Relaxed structures from a DFT study of CH2F2 adsorbed on Si0.5Ge0.5(100)-(2×1), with one H on each dimer atom

They can include metastable forms and reference structures, such as a clean host or a free molecule. Learned potentials proposed many of the starting structures, and made any amorphous part.

A slab (CF2Ge28H26Si28), relaxed in r2SCAN+rVV10 with the first 32 atoms held:
85
Lattice="11.0667 0 0 0 11.0667 0 0 0 28" pbc="T T F"
H 3.598 0.842 5.015
H 9.121 0.841 5.006
H 4.704 1.916 5.021
H 10.257 1.954 5.036
H 0.807 3.582 5.037
H 6.372 3.599 5.017
H 1.93 4.685 5.029
H 7.483 4.721 5.046
H 9.133 6.326 5.044
H 3.584 6.371 5
H 4.724 7.489 5.036
H 10.237 7.505 5.044
H 0.831 9.102 5.049
H 6.342 9.119 5.042
H 1.928 10.234 5.017
H 7.467 10.225 5.018
Ge 2.767 0 5.959
Ge 8.3 0 5.959
Si 0 2.767 5.959
Ge 5.533 2.767 5.959
Ge 2.767 5.533 5.959
Si 8.3 5.533 5.959
Si 0 8.3 5.959
Si 5.533 8.3 5.959
Si 1.383 1.383 7.343
Ge 6.917 1.383 7.343
Si 4.15 4.15 7.343
Ge 9.683 4.15 7.343
Si 1.383 6.917 7.343
Si 6.917 6.917 7.343
Ge 4.15 9.683 7.343
Ge 9.683 9.683 7.343
Si 2.724 2.806 8.674
Si 0.05 5.513 8.703
Ge 5.534 5.534 8.72
Ge 2.753 8.278 8.742
Si 8.258 8.304 8.689
Si 5.55 11.046 8.715
Ge 11.064 0.045 8.761
Ge 8.333 2.739 8.787
Ge 4.118 1.384 9.984
Ge 9.665 6.9 9.986
Si 1.366 4.126 10.134
Si 6.933 4.162 10.057
Si 1.394 9.701 10.057
Si 9.713 1.395 10.231
Ge 4.163 6.92 10.22
Ge 6.909 9.67 10.171
Ge 5.536 2.773 11.363
Si 8.281 5.54 11.353
Ge 11.049 8.327 11.365
Si 2.77 11.056 11.354
Si 0.034 2.762 11.579
Ge 2.729 5.491 11.611
Si 5.539 8.308 11.638
Ge 8.339 11.06 11.646
Si 1.459 1.286 12.819
Ge 9.628 4.232 12.85
Si 6.988 6.835 12.836
Si 4.084 9.777 12.837
Ge 6.827 1.443 12.937
Ge 4.225 4.076 12.941
Ge 1.287 6.985 12.921
Si 9.781 9.609 12.922
Si 4.992 0.461 14.111
Ge 3.256 2.18 14.142
Si 6.063 5.078 14.107
Si 10.528 6.042 14.127
Ge 8.802 7.769 14.11
Ge 2.27 8.872 14.118
Si 0.518 10.588 14.07
Ge 7.773 3.327 14.165
H 5.331 0.048 15.505
F 8.3 0.023 15.48
H 5.716 5.498 15.497
H 10.865 5.65 15.527
H 8.366 8.105 15.547
H 0.197 11.004 15.469
H 2.827 2.522 15.578
H 8.178 3 15.608
H 2.667 8.532 15.565
H 9.343 10.051 16.835
C 8.542 10.792 16.792
H 7.607 10.459 17.247
F 8.957 0.862 17.407

A slab (CF2Ge28H26Si28), relaxed in r2SCAN+rVV10 with the first 32 atoms held:
85
Lattice="11.0667 0 0 0 11.0667 0 0 0 28" pbc="T T F"
H 3.598 0.842 5.015
H 9.121 0.841 5.006
H 4.704 1.916 5.021
H 10.257 1.954 5.036
H 0.807 3.582 5.037
H 6.372 3.599 5.017
H 1.93 4.685 5.029
H 7.483 4.721 5.046
H 9.133 6.326 5.044
H 3.584 6.371 5
H 4.724 7.489 5.036
H 10.237 7.505 5.044
H 0.831 9.102 5.049
H 6.342 9.119 5.042
H 1.928 10.234 5.017
H 7.467 10.225 5.018
Ge 2.767 0 5.959
Ge 8.3 0 5.959
Si 0 2.767 5.959
Ge 5.533 2.767 5.959
Ge 2.767 5.533 5.959
Si 8.3 5.533 5.959
Si 0 8.3 5.959
Si 5.533 8.3 5.959
Si 1.383 1.383 7.343
Ge 6.917 1.383 7.343
Si 4.15 4.15 7.343
Ge 9.683 4.15 7.343
Si 1.383 6.917 7.343
Si 6.917 6.917 7.343
Ge 4.15 9.683 7.343
Ge 9.683 9.683 7.343
Si 2.724 2.806 8.674
Si 0.05 5.512 8.703
Ge 5.533 5.534 8.72
Ge 2.754 8.278 8.742
Si 8.258 8.304 8.689
Si 5.55 11.046 8.715
Ge 11.064 0.045 8.761
Ge 8.333 2.739 8.787
Ge 4.118 1.384 9.984
Ge 9.666 6.901 9.985
Si 1.367 4.127 10.134
Si 6.933 4.163 10.057
Si 1.395 9.701 10.056
Si 9.713 1.394 10.231
Ge 4.165 6.921 10.221
Ge 6.909 9.669 10.172
Ge 5.537 2.774 11.362
Si 8.279 5.545 11.354
Ge 11.05 8.327 11.363
Si 2.769 11.056 11.355
Si 0.036 2.76 11.578
Ge 2.729 5.493 11.611
Si 5.541 8.307 11.641
Ge 8.342 11.056 11.646
Si 1.457 1.284 12.821
Ge 9.635 4.239 12.843
Si 6.994 6.841 12.843
Si 4.082 9.775 12.837
Ge 6.826 1.438 12.935
Ge 4.225 4.077 12.94
Ge 1.287 6.986 12.921
Si 9.781 9.602 12.921
Si 4.989 0.461 14.108
Ge 3.255 2.182 14.139
Ge 7.774 3.333 14.147
Si 6.062 5.082 14.106
Si 10.527 6.047 14.128
Ge 8.803 7.775 14.128
Ge 2.268 8.873 14.121
Si 0.513 10.586 14.073
H 5.324 0.05 15.504
H 5.72 5.489 15.502
H 10.871 5.641 15.523
H 0.186 10.997 15.471
F 8.303 11.052 15.469
H 2.829 2.524 15.577
H 8.189 3.017 15.597
H 8.381 8.126 15.56
H 2.668 8.531 15.566
C 8.134 0.288 16.792
H 7.313 1.002 16.879
H 9.084 0.656 17.184
F 7.798 10.21 17.44

A slab (CF2Ge28H26Si28), relaxed in r2SCAN+rVV10 with the first 32 atoms held:
85
Lattice="11.0667 0 0 0 11.0667 0 0 0 28" pbc="T T F"
H 3.598 0.842 5.015
H 9.121 0.841 5.006
H 4.704 1.916 5.021
H 10.257 1.954 5.036
H 0.807 3.582 5.037
H 6.372 3.599 5.017
H 1.93 4.685 5.029
H 7.483 4.721 5.046
H 9.133 6.326 5.044
H 3.584 6.371 5
H 4.724 7.489 5.036
H 10.237 7.505 5.044
H 0.831 9.102 5.049
H 6.342 9.119 5.042
H 1.928 10.234 5.017
H 7.467 10.225 5.018
Ge 2.767 0 5.959
Ge 8.3 0 5.959
Si 0 2.767 5.959
Ge 5.533 2.767 5.959
Ge 2.767 5.533 5.959
Si 8.3 5.533 5.959
Si 0 8.3 5.959
Si 5.533 8.3 5.959
Si 1.383 1.383 7.343
Ge 6.917 1.383 7.343
Si 4.15 4.15 7.343
Ge 9.683 4.15 7.343
Si 1.383 6.917 7.343
Si 6.917 6.917 7.343
Ge 4.15 9.683 7.343
Ge 9.683 9.683 7.343
Si 2.724 2.806 8.675
Si 0.05 5.511 8.703
Ge 5.533 5.533 8.72
Ge 2.753 8.278 8.741
Si 8.258 8.303 8.688
Si 5.549 11.047 8.714
Ge 11.064 0.046 8.761
Ge 8.333 2.741 8.787
Ge 4.117 1.383 9.985
Ge 9.664 6.898 9.984
Si 1.365 4.124 10.137
Si 6.934 4.164 10.059
Si 1.396 9.703 10.055
Si 9.719 1.402 10.231
Ge 4.161 6.918 10.22
Ge 6.906 9.667 10.168
Ge 5.536 2.775 11.362
Si 8.28 5.543 11.357
Ge 11.054 8.322 11.357
Si 2.766 11.059 11.359
Si 0.036 2.765 11.592
Ge 2.727 5.489 11.613
Si 5.537 8.305 11.638
Ge 8.343 11.061 11.632
Si 1.46 1.287 12.834
Si 6.987 6.84 12.84
Si 4.083 9.774 12.833
Ge 6.832 1.439 12.93
Ge 4.225 4.075 12.943
Ge 9.631 4.244 12.858
Ge 1.282 6.981 12.923
Si 9.78 9.606 12.903
Si 5.001 0.453 14.105
Ge 3.269 2.174 14.145
Si 6.06 5.08 14.108
Si 10.52 6.057 14.139
Ge 8.796 7.786 14.114
Ge 2.27 8.866 14.116
Si 0.514 10.576 14.063
Ge 7.772 3.33 14.156
F 0.008 2.789 15.43
H 5.353 0.038 15.495
H 5.715 5.491 15.502
H 10.854 5.682 15.541
H 8.37 8.165 15.541
H 0.163 10.951 15.466
H 2.876 2.518 15.59
H 8.158 2.991 15.607
H 2.665 8.53 15.563
C 0.107 2.546 16.772
H 0.82 1.733 16.922
H 10.173 2.333 17.155
F 0.581 3.669 17.367

A slab (CF2Ge28H26Si28), relaxed in r2SCAN+rVV10 with the first 32 atoms held:
85
Lattice="11.0667 0 0 0 11.0667 0 0 0 28" pbc="T T F"
H 3.598 0.842 5.015
H 9.121 0.841 5.006
H 4.704 1.916 5.021
H 10.257 1.954 5.036
H 0.807 3.582 5.037
H 6.372 3.599 5.017
H 1.93 4.685 5.029
H 7.483 4.721 5.046
H 9.133 6.326 5.044
H 3.584 6.371 5
H 4.724 7.489 5.036
H 10.237 7.505 5.044
H 0.831 9.102 5.049
H 6.342 9.119 5.042
H 1.928 10.234 5.017
H 7.467 10.225 5.018
Ge 2.767 0 5.959
Ge 8.3 0 5.959
Si 0 2.767 5.959
Ge 5.533 2.767 5.959
Ge 2.767 5.533 5.959
Si 8.3 5.533 5.959
Si 0 8.3 5.959
Si 5.533 8.3 5.959
Si 1.383 1.383 7.343
Ge 6.917 1.383 7.343
Si 4.15 4.15 7.343
Ge 9.683 4.15 7.343
Si 1.383 6.917 7.343
Si 6.917 6.917 7.343
Ge 4.15 9.683 7.343
Ge 9.683 9.683 7.343
Si 2.725 2.806 8.674
Si 0.05 5.513 8.702
Ge 5.533 5.535 8.721
Ge 2.754 8.279 8.742
Si 8.257 8.303 8.689
Si 5.55 11.045 8.715
Ge 11.065 0.045 8.76
Ge 8.333 2.74 8.786
Ge 4.116 1.381 9.984
Ge 9.664 6.899 9.986
Si 1.368 4.128 10.133
Si 6.934 4.165 10.058
Si 1.397 9.703 10.056
Si 9.714 1.397 10.228
Ge 4.167 6.924 10.223
Ge 6.902 9.662 10.172
Ge 5.536 2.773 11.357
Si 8.278 5.545 11.359
Ge 11.052 8.325 11.36
Si 2.771 11.054 11.36
Si 0.037 2.763 11.576
Ge 2.731 5.496 11.61
Ge 8.337 11.055 11.633
Si 5.536 8.307 11.654
Si 1.457 1.288 12.818
Ge 9.635 4.236 12.845
Ge 6.823 1.432 12.925
Ge 4.224 4.074 12.937
Si 6.991 6.837 12.854
Ge 1.288 6.988 12.922
Si 9.778 9.607 12.909
Si 4.081 9.78 12.852
Si 4.991 0.467 14.119
Ge 3.255 2.183 14.139
Ge 7.784 3.31 14.148
Si 6.073 5.058 14.1
Si 10.53 6.046 14.127
Ge 8.806 7.777 14.121
Ge 2.256 8.882 14.123
Si 0.503 10.595 14.067
F 5.51 8.313 15.441
H 5.346 0.087 15.514
H 5.733 5.43 15.506
H 10.871 5.649 15.525
H 0.156 11.007 15.46
H 2.826 2.535 15.573
H 8.187 2.973 15.593
H 8.404 8.144 15.559
H 2.621 8.543 15.578
H 4.511 7.275 16.829
C 5.357 7.961 16.753
H 6.3 7.541 17.109
F 5.079 9.087 17.458
